Relaxed structures: amorphous Bi63La17Te20 oxide

A learned potential made each cell by melting and quenching, and DFT then relaxed it at 0 K.

A cell of the glass, with its volume free (Bi24La6O61Te8), relaxed in r2SCAN+rVV10:
99
Lattice="12.2158 0 0 0 12.2158 0 0 0 12.2158" pbc="T T T"
La 11.592 9.298 0.009
Bi 7.163 4.908 0.148
Te 8.205 9.716 0.103
O 1.235 10.61 0.101
O 4.117 7.463 0.293
O 7.501 1.916 0.593
O 9.642 10.783 0.596
O 3.378 4.735 0.799
Te 9.304 1.538 0.892
O 9.871 3.403 0.939
O 4.833 2.609 1.309
Bi 2.49 6.718 1.394
O 1.045 2.779 1.504
O 5.155 10.42 1.638
O 7.856 8.979 1.813
La 2.664 10.882 1.88
O 11.039 8.207 2.105
Bi 5.222 8.371 2.167
Bi 9.267 7.208 2.545
Bi 6.294 1.734 2.612
Bi 3.206 3.21 2.649
Te 11.831 4.611 2.602
O 3.131 8.624 2.607
O 9.123 1.443 2.813
O 7.399 3.601 2.921
O 3.209 0.788 3.048
O 0.748 10.859 3.285
O 11.279 3.057 3.466
Bi 11.652 0.396 3.638
O 10.557 5.649 3.591
O 1.08 4.835 3.744
O 3.812 5.357 3.769
O 5.117 2.989 4.087
Bi 5.996 4.991 4.067
Bi 9.083 3.072 4.326
O 9.096 8.326 4.339
La 11.63 9.173 4.256
O 5.902 8.664 4.385
Bi 7.607 9.933 4.421
O 10.439 11.139 4.631
O 5.385 0.207 4.971
Bi 3.086 12.204 4.963
O 1.016 1.112 5.084
O 7.629 1.606 5.162
Bi 2.468 5.886 5.342
O 10.473 1.546 5.45
O 0.859 8.434 5.745
Bi 0.168 2.897 5.916
Te 5.839 1.701 6.049
O 6.645 4.77 6.054
Bi 9.21 0.042 6.331
O 3.629 1.433 6.425
O 2.138 4.084 6.456
O 7.407 9.765 6.548
Bi 6.175 7.792 6.624
O 4.24 6.244 6.706
Bi 2.221 8.601 7.34
O 6.569 0.661 7.49
O 10.931 11.379 7.551
Bi 5.324 4.776 7.855
O 4.884 8.848 7.892
O 0.26 2.392 8.028
Te 2.49 0.87 8.131
O 9.263 1.306 8.135
O 1.264 6.846 8.112
O 0.902 10.035 8.343
Te 11.264 9.705 8.473
O 6.43 6.417 8.631
La 6.154 10.752 8.553
Bi 1.773 4.164 8.726
O 3.865 11.951 8.747
O 3.178 2.495 8.839
Bi 7.592 1.874 9.342
La 11.219 0.802 9.386
O 3.626 5.127 9.713
O 7.248 8.954 9.689
O 1.48 0.515 9.887
Bi 8.313 7.166 9.9
O 11.843 8.109 10.013
O 2.556 8.207 9.958
O 11.015 10.626 10.088
O 7.127 0.043 10.206
Te 1.147 6.974 10.156
La 4.941 7.735 10.282
Bi 2.574 10.831 10.532
O 9.432 2.178 10.639
O 4.958 10.151 10.742
O 6.063 4.06 10.831
O 1.362 3.439 10.989
O 8.845 5.067 11.095
Bi 10.583 3.862 11.196
Bi 4.026 3.572 11.318
O 6.881 6.864 11.489
O 11.68 1.646 11.679
O 9.298 8.292 11.696
O 3.518 12.117 12.04
Te 1.282 1.883 12.068
O 1.035 7.434 12.131
Bi 5.58 11.701 12.06

A cell of the glass, with its volume free (Bi25La7O62Te7), relaxed in r2SCAN+rVV10:
101
Lattice="11.9746 0 0 0 11.9746 0 0 0 11.9746" pbc="T T T"
Bi 0.218 1.816 0.071
O 2.941 7.112 0.073
O 7.689 6.805 0.182
Bi 6.917 1.126 0.318
Bi 8.139 9.288 0.629
Te 10.868 6.78 0.838
O 4.28 10.392 0.911
Bi 9.377 3.481 1.064
O 2.488 2.678 1.418
O 0.422 5.855 1.418
O 9.98 10.743 1.444
Bi 3.071 0.523 1.549
La 4.654 3.872 1.463
O 0.856 0.308 1.601
O 7.24 11.094 1.556
O 5.324 6.075 1.668
O 5.493 1.51 1.803
O 8.476 1.636 1.752
O 6.456 8.489 1.771
O 11.275 2.742 1.856
Bi 2.288 7.318 2.124
Bi 0.032 10.28 2.195
O 9.777 6.335 2.3
O 2.901 5.305 2.497
La 7.33 6.251 2.666
Bi 5.279 9.96 2.688
Bi 1.229 4.001 2.851
O 6.806 4.048 2.915
Bi 8.936 11.723 2.979
O 3.926 8.335 3.265
O 1.972 10.817 3.643
O 0.105 8.418 3.68
O 8.387 9.516 3.702
O 11.096 11.331 3.845
Bi 6.551 2.212 3.918
O 4.471 2.83 3.967
Bi 1.009 0.479 4.528
O 11.771 5.174 4.595
Bi 10.723 7.126 4.706
O 2.301 6.776 4.794
Te 4.19 6.614 4.914
O 7.299 7.265 4.941
O 2.079 3.548 4.985
Bi 10.467 3.489 5.137
Te 7.556 9.068 5.312
O 9.094 5.026 5.429
La 1.782 9.102 5.449
O 3.03 1.03 5.613
Te 3.67 2.856 5.749
O 9.1 1.064 5.874
O 6.867 3.135 5.936
O 6.023 0.377 6.012
O 4.268 8.154 6.041
O 0.612 11.16 6.165
O 3.933 5.33 6.307
O 9.171 9.027 6.289
O 0.048 7.478 6.43
La 10.3 11.205 6.605
La 1.373 5.349 6.761
Bi 7.577 5.064 6.89
O 11.412 3.606 7.008
Bi 4.359 11.585 7.049
Bi 7.523 1.467 7.26
O 2.254 3.018 7.574
Te 0.751 1.828 7.803
O 2.338 9.302 7.788
O 8.324 3.546 8.176
O 9.164 6.17 8.345
Bi 3.986 8.102 8.379
O 5.521 10.18 8.446
O 8.495 11.193 8.424
Bi 10.932 7.609 8.547
O 10.392 1.078 8.596
O 1.852 0.477 8.683
O 4.625 0.948 8.701
O 2.604 6.428 8.695
O 11.903 5.707 8.838
Bi 7.472 9.322 8.797
O 11.011 10.407 8.903
La 10.35 3.88 9.263
O 0.468 2.701 9.442
O 6.628 6.974 9.549
La 1.376 10.288 9.805
Bi 3.155 1.925 9.926
Te 10.046 11.736 9.906
Bi 6.069 3.777 10.149
Te 8.229 6.337 10.326
O 0.518 8.016 10.317
O 9.222 7.969 10.303
O 3.55 9.386 10.274
Bi 1.525 6.139 10.473
O 6.95 9.802 10.846
Bi 4.897 10.894 10.751
O 11.715 11.887 10.934
O 4.97 2.276 11.179
O 4.799 5.073 11.181
O 2.858 0.248 11.323
O 10.123 2.481 11.312
O 10.42 5.476 11.538
O 7.289 3.364 11.823
Bi 5.135 7.144 11.836

A cell of the glass, with its volume free (Bi24La6O61Te8), relaxed in r2SCAN+rVV10:
99
Lattice="12.052 0 0 0 12.052 0 0 0 12.052" pbc="T T T"
Bi 6.501 6.493 0.181
Bi 8.589 3.424 0.295
O 6.084 4.408 0.607
Bi 3.146 0.961 0.65
O 10.533 4.61 0.722
Bi 0.528 3.88 0.863
O 2.775 7.131 0.942
Bi 9.87 8.876 1.226
Bi 4.074 9.643 1.162
Bi 11.055 0.741 1.296
O 6.921 9.039 1.265
O 11.267 10.479 1.481
O 11.152 7.352 1.773
O 1.863 9.436 1.849
O 1.128 0.366 1.86
O 3.919 2.498 1.913
O 8.37 6.563 1.992
O 5.564 6.716 2.124
O 4.048 11.679 2.112
La 3.94 4.933 2.268
O 11.44 2.601 2.532
O 1.368 4.863 2.496
La 1.051 7.303 2.89
Te 9.456 5.528 3.2
Bi 7.062 8.079 3.189
O 9.023 9.243 3.172
La 5.504 1.516 3.324
Bi 1.523 10.93 3.356
Te 8.503 11.27 3.423
O 8.161 4.267 3.723
O 7.741 0.977 3.989
O 5.157 3.707 4.029
O 3.047 6.463 4.038
O 6.819 10.551 3.956
Bi 0.645 2.388 4.203
O 0.001 9.592 4.287
O 12.016 0.337 4.461
O 8.954 6.771 4.534
O 0.122 6.568 5.102
O 9.294 11.116 5.121
Bi 6.306 5.052 5.172
O 5.126 0.779 5.525
O 11.267 3.085 5.51
Bi 8.829 2.411 5.794
Bi 2.195 5.746 5.78
Bi 11.459 10.861 5.847
Te 3.43 11.668 5.928
Bi 10.478 7.4 6.083
La 6.84 11.215 6.329
O 6.969 3.447 6.383
O 4.417 4.96 6.475
O 1.742 10.544 6.49
O 2.723 1.178 6.637
O 9.93 5.502 6.865
O 2.66 7.402 6.988
O 8.195 0.784 7.092
O 7.733 9.204 7.241
O 4.49 10.813 7.238
La 4.641 2.618 7.294
Bi 11.515 4.109 7.478
O 6.488 6.622 7.642
O 9.721 2.985 7.838
O 11.88 8.518 7.752
Bi 1.835 9.079 8.038
O 2.582 4.176 8.446
Bi 4.513 5.965 8.419
O 5.868 1.177 8.667
O 0.54 2.231 8.704
Bi 8.602 4.918 8.732
Te 7.207 8.124 8.664
O 8.839 7.202 8.839
O 5.485 4.189 9.058
O 0.138 10.78 9.166
Bi 7.872 1.051 9.283
Te 10.654 9.626 9.35
O 3.318 1.729 9.467
O 10.656 4.933 9.509
Te 1.945 2.964 9.73
O 6.976 11.133 9.788
Bi 11.031 0.89 9.863
Bi 4.722 11.624 9.917
O 7.329 2.677 10.693
O 11.527 8.597 10.669
O 10.09 10.99 10.67
O 8.133 8.821 10.8
Bi 5.264 3.188 11.028
O 4.645 6.578 10.982
O 8.459 5.154 11.103
Bi 10.576 6.199 11.263
Te 2.665 6.343 11.307
O 5.469 9.865 11.341
O 0.305 0.627 11.493
O 10.041 1.983 11.532
O 5.154 0.777 11.636
O 0.68 5.709 11.636
Te 7.303 10.254 11.65
O 3.032 10.681 11.656
La 0.769 10.331 11.8
O 3.057 4.589 11.902

A cell of the glass, with its volume free (Bi25La7O64Te8), relaxed in r2SCAN+rVV10:
104
Lattice="12.2509 0 0 0 12.2509 0 0 0 12.2509" pbc="T T T"
Bi 1.421 6.539 0.388
O 6.016 9.902 0.573
Bi 1.901 1.456 0.672
Te 5.677 2.011 0.813
O 9.5 6.896 0.769
O 7.114 0.798 0.851
Bi 7.996 8.861 0.964
Bi 8.045 5.331 1.068
O 0.137 2.434 1.358
O 9.662 4.001 1.445
Bi 0.702 10.066 1.454
O 0.211 5.212 1.619
O 0.513 7.915 1.626
O 6.649 3.268 1.789
Bi 4.298 8.327 1.79
O 6.384 7.245 1.934
O 2.658 3.394 2.014
O 10.385 9.312 2.049
O 10.163 12.119 2.107
O 1.644 12.169 2.096
La 8.984 1.89 2.33
O 3.277 6.515 2.53
O 2.601 9.709 2.547
La 10.874 7.05 2.709
Bi 0.776 3.692 2.981
Bi 4.351 4.398 3.074
O 8.385 5.891 3.193
Te 6.409 11.148 3.393
O 7.794 9.877 3.505
O 5.11 8.917 3.648
O 7.586 0.364 3.68
O 0.219 10.322 3.723
Bi 10.199 10.568 3.682
Bi 6.886 7.346 4.007
O 10.925 2.181 4.085
Bi 2.157 11.151 4.073
O 4.437 2.498 4.342
O 0.368 6.49 4.315
O 8.088 2.98 4.408
O 2.811 4.672 4.565
O 5.422 5.904 4.748
Bi 2.503 6.789 4.687
O 10.268 8.219 4.824
Bi 9.261 4.611 4.961
O 5.844 11.347 5.184
La 6.451 1.688 5.421
O 2.685 9.665 5.631
Te 10.993 1.598 5.841
Bi 4.717 9.273 6.03
Bi 3.245 2.913 6.085
Bi 11.934 7.612 6.08
O 0.44 2.225 6.373
O 7.925 5.436 6.398
O 10.127 3.052 6.656
O 10.834 5.925 6.742
O 5.159 3.602 6.8
O 1.52 5.972 6.794
O 4.261 1.045 6.915
O 3.979 7.335 6.887
Bi 5.714 5.662 6.954
Bi 8.846 8.13 7.106
O 7.134 1.279 7.57
La 12.196 4.36 7.632
O 6.789 8.691 7.81
O 4.557 10.636 7.776
O 9.143 10.3 7.871
Te 3.256 11.972 7.999
Bi 7.1 11.199 8.146
O 10.737 8.191 8.292
Bi 2.5 7.062 8.415
Bi 11.145 10.324 8.739
O 3.02 2.94 8.78
Te 8.7 4.872 8.753
O 8.428 6.753 8.869
La 5.558 2.256 8.959
O 6.928 4.374 9.011
O 3.883 5.55 9.011
O 2.156 10.488 9.358
O 10.665 0.226 9.465
O 4.093 0.338 9.547
O 1.331 5.171 9.452
O 11.288 2.911 9.554
Bi 0.512 1.342 9.689
Bi 9.205 1.719 9.788
Bi 6.245 7.932 9.791
O 7.498 0.19 9.998
Te 2.797 4.208 10.143
O 6.395 10.111 10.05
O 3.96 8.423 10.187
O 9.314 4.894 10.582
La 10.147 7.462 10.713
O 10.78 9.747 10.69
Te 3.193 10.002 10.849
O 1.363 2.974 10.979
O 7.83 7.985 11.25
O 5.794 2.64 11.325
O 11.942 6.223 11.453
O 0.412 0.419 11.592
Te 6.552 11.371 11.558
O 9.755 1.61 11.851
La 11.281 3.912 11.928
O 1.907 9.088 11.866
O 8.323 10.874 12.048
Bi 10.479 11.778 12.179

A cell of the glass, with its volume free (Bi25La7O64Te8), relaxed in r2SCAN+rVV10:
104
Lattice="12.2814 0 0 0 12.2814 0 0 0 12.2814" pbc="T T T"
Bi 2.947 6.782 0.133
O 4.322 9.021 0.237
O 10.45 0.655 0.481
O 1.556 8.978 0.538
Te 2.902 10.25 0.462
Bi 1.074 2.831 0.726
Te 7.791 11.164 0.841
O 6.917 4.429 0.912
O 1.836 4.956 1.039
O 10.874 5.883 1.065
Bi 10.115 8.305 1.159
O 8.232 7.454 1.481
Te 11.457 11.765 1.529
O 5.751 1.897 1.649
O 0.728 0.635 1.682
Bi 7.732 2.526 1.807
Bi 5.007 5.052 2.033
O 3.642 6.927 2.096
O 6.675 10.347 2.103
O 9.61 10.569 2.141
O 3.229 10.444 2.308
O 0.328 3.252 2.691
La 5.141 8.676 2.849
Bi 4.71 0.5 2.879
Bi 0.703 5.33 2.921
Bi 8.531 5.853 2.941
O 6.267 6.479 2.935
O 3.086 1.937 3.044
O 10.367 7.167 3.227
O 11.099 0.023 3.333
O 7.11 3.754 3.559
O 8.277 1.199 3.662
Bi 1.359 9.421 3.792
La 0.853 1.263 4.233
Bi 9.32 11.336 4.235
O 2.279 4.869 4.317
O 3.15 8.542 4.434
O 5.428 1.506 4.639
Bi 3.807 3.259 4.609
O 8.27 6.64 4.908
O 0.431 7.845 5.007
O 10.43 9.545 4.952
O 5.132 11.026 4.95
O 1.323 11.175 5.072
Bi 7.565 2.483 5.151
O 5.982 8.22 5.181
O 11.833 5.21 5.344
Bi 10.521 7.417 5.269
Bi 6.232 6.107 5.511
O 11.751 2.355 5.731
O 2.688 2.011 5.801
O 9.371 3.83 5.804
O 10.564 11.972 6.005
Te 6.07 12.118 6.142
La 1.812 6.351 6.227
Bi 4.308 8.904 6.321
Te 11.117 3.896 6.497
O 4.108 6.734 6.631
Bi 11.558 10.277 6.76
O 7.19 10.825 6.98
Bi 2.558 11.346 7.132
O 5.609 3.626 7.331
O 1.952 8.703 7.329
O 4.699 0.083 7.448
Bi 7.698 8.75 7.454
O 1.675 4.175 7.619
O 6.891 6.31 7.584
O 1.666 0.795 7.939
O 9.916 9.448 7.918
Bi 9.865 0.71 7.997
La 3.588 2.423 8.076
O 5.599 8.701 8.161
Bi 7.456 4.117 8.262
O 11.453 11.605 8.645
O 1.687 6.553 8.722
La 4.838 6.379 8.941
O 8.08 2.078 8.956
O 11.179 1.944 9.24
Te 1.689 8.603 9.207
O 2.1 10.582 9.166
Te 1.538 4.539 9.469
O 7.762 9.459 9.502
Bi 0.613 0.66 9.744
O 3.416 4.586 9.727
Bi 6.771 0.53 9.894
O 4.976 1.822 9.886
O 1.77 2.604 9.911
O 3.405 8.249 9.896
O 9.104 12.112 9.953
O 6.415 4.651 10.087
Bi 9.746 10.027 10.053
Bi 5.554 9.532 10.251
O 6.038 7.566 10.634
La 9.693 2.201 11.112
O 9.331 4.625 11.092
O 9.843 7.245 11.334
Bi 5.431 3.233 11.446
O 7.264 1.945 11.518
Te 10.946 5.563 11.51
La 7.508 6.301 11.735
O 6.449 11.286 11.731
O 11.572 3.5 12.007
O 8.613 9.717 12.185
O 4.824 5.712 12.272

A cell of the glass, with its volume free (Bi25La7O64Te8), relaxed in r2SCAN+rVV10:
104
Lattice="12.1736 0 0 0 12.1736 0 0 0 12.1736" pbc="T T T"
O 12.076 7.58 0.098
O 7.231 0.876 0.19
La 3.436 9.35 0.261
O 4.236 1.415 0.465
La 7.21 9.194 0.516
O 4.823 5.724 0.621
Te 4.578 3.762 0.725
O 9.02 4.153 0.681
O 5.408 10.941 0.685
O 7.57 6.857 0.774
Te 11.816 9.334 0.973
O 9.827 1.644 1.069
O 11.845 4.84 1.143
O 11.809 11.393 1.385
O 0.51 1.963 1.484
O 8.778 10.355 1.826
O 2.891 11.471 1.854
O 5.833 3.643 2.113
Bi 4.786 0.173 2.222
O 1.721 6.111 2.207
O 5.574 8.68 2.323
Bi 8.626 3.058 2.446
O 2.272 8.709 2.365
Bi 6.512 6.18 2.608
Bi 11.44 0.845 2.79
Bi 0.309 4.522 3.153
O 8.307 5.064 3.32
O 10.6 3.171 3.354
Te 2.881 7.146 3.365
Bi 9.122 9.585 3.749
O 7.592 7.857 3.83
O 1.08 0.617 3.984
O 11.327 6.093 3.974
O 4.583 10.621 4.023
La 2.198 10.678 4.03
Te 5.835 9.166 4.156
O 7.218 10.473 4.206
O 2.21 5.818 4.721
O 3.767 1.108 4.8
Bi 9.439 5.929 4.919
O 2.45 8.346 4.919
O 5.471 5.89 5.006
O 0.082 9.734 4.982
Bi 4.018 4.401 5.102
O 9.907 11.38 5.065
Bi 9.71 2.012 5.471
Bi 1.531 1.618 5.79
Bi 0.532 7.683 5.764
Te 5.222 0.958 5.969
O 9.728 4.102 6
O 5.642 2.798 6.109
O 11.567 1.508 6.265
Te 11.097 10.669 6.356
O 10.284 8.935 6.484
O 1.796 11.92 6.629
Bi 6.502 6.948 6.82
O 3.625 4.641 7.13
O 9.115 1.699 7.465
O 8.656 6.759 7.464
O 4.384 0.913 7.637
O 6.531 5.058 7.804
O 0.97 7.936 7.829
O 7.391 9.453 7.901
O 9.799 11.134 8.049
O 0.741 2.893 8.345
Bi 8.587 4.179 8.271
Bi 8.008 0.123 8.389
Bi 5.145 3.549 8.418
Bi 9.229 8.544 8.489
O 5.351 7.57 8.599
Bi 2.738 11.383 8.634
Bi 11.728 4.809 8.729
Bi 3.086 6.62 8.655
La 11.324 0.936 8.877
O 7.188 2.674 9.031
O 0.749 10.779 9.172
O 1.622 5.021 9.431
Te 2.22 3.01 9.54
O 10.491 3.201 9.472
Te 6.134 9.267 9.511
O 1.993 0.999 9.573
O 4.258 5.271 9.854
Bi 0.446 8.789 9.878
O 9.09 0.726 10.061
O 7.578 8.137 10.148
O 8.39 5.13 10.379
O 2.366 7.904 10.4
O 11.49 5.536 10.709
O 7.162 10.66 10.669
Bi 6.001 6.166 10.915
O 3.386 11.135 10.925
Bi 5.519 0.187 11.218
O 11.62 0.766 11.159
La 8.003 2.686 11.212
O 1.494 2.975 11.27
O 5.308 8.386 11.264
O 5.761 3.561 11.44
O 10.486 9.595 11.824
Bi 9.537 6.032 11.957
O 1.07 9.914 12.012
La 1.635 0.297 12.092
Bi 11.416 2.829 12.092
Bi 1.121 5.883 12.059
La 9.545 11.794 12.099
